Relaxed crystal structures

YTe3 (Cmcm), relaxed in vdW-DF3-opt2:
{"group": "Cmcm", "cell": {"a": 4.31, "b": 25.555, "c": 4.325}, "sites": [["Y", "4c", 0, 0.1697, 0.25], ["Te", "4c", 0, 0.2942, 0.25], ["Te", "4c", 0, 0.5721, 0.25], ["Te", "4c", 0, 0.9279, 0.25]]}

Nb3Te2 (I4/mmm), relaxed in vdW-DF3-opt2:
{"group": "I4/mmm", "cell": {"a": 3.494, "c": 18.276}, "sites": [["Nb", "2a", 0, 0, 0], ["Nb", "4e", 0, 0, 0.4182], ["Te", "4e", 0, 0, 0.1643]]}

NdB (Cmcm), relaxed in vdW-DF3-opt2:
{"group": "Cmcm", "cell": {"a": 3.672, "b": 13.769, "c": 3.173}, "sites": [["Nd", "4c", 0, 0.1256, 0.25], ["B", "4c", 0, 0.4813, 0.25]]}

Ta3Te2 (I4/mmm), relaxed in vdW-DF3-opt2:
{"group": "I4/mmm", "cell": {"a": 3.477, "c": 18.388}, "sites": [["Ta", "2a", 0, 0, 0], ["Ta", "4e", 0, 0, 0.4196], ["Te", "4e", 0, 0, 0.1645]]}
